Relaxed surfaces of GeMnFe2 (P4/mmm)

Miller indices refer to the conventional cell with roughly a = 3.7 Å, c = 3.7 Å. A slab's termination, or an adsorbate's site, needn't be the most stable one. Unless it was free, the lattice is the bulk crystal's, which may come from another functional.

A (111) slab (10 Fe, 5 Ge and 5 Mn atoms, net moment 41 μB), relaxed in r2SCAN:
20
Lattice="5.0962 0 0 2.5481 4.5596 0 0 0 22.7323" pbc="T T F"
Ge 2.548 4.502 6.929
Mn 5.096 4.481 7.045
Fe 1.295 2.184 7.185
Fe 3.801 2.184 7.185
Fe 1.272 0.833 9.227
Fe 3.824 0.833 9.227
Mn 2.548 3.132 9.242
Ge 5.096 3.12 9.253
Ge 2.548 1.712 11.366
Mn 5.096 1.712 11.366
Fe 3.822 3.992 11.366
Fe 6.37 3.992 11.366
Mn 2.548 0.292 13.49
Ge 5.096 0.303 13.479
Fe 3.824 2.59 13.505
Fe 6.368 2.59 13.505
Fe 1.295 1.24 15.547
Fe 3.801 1.24 15.547
Mn 2.548 3.502 15.688
Ge 5.096 3.481 15.804

A (001) slab (6 Fe, 3 Ge and 3 Mn atoms, net moment 24.9 μB), relaxed in r2SCAN with the first 4 atoms held:
12
Lattice="3.6035 0 0 0 3.6035 0 0 0 23.733" pbc="T T F"
Ge 0 0 10.921
Mn 1.802 1.802 10.921
Fe 1.802 0 12.812
Fe 0 1.802 12.812
Mn 1.802 1.802 7.024
Ge 0 0 7.121
Fe 1.802 0 9.001
Fe 0 1.802 9.001
Ge 0 0 14.712
Mn 1.802 1.802 14.711
Fe 1.802 0 16.645
Fe 0 1.802 16.645
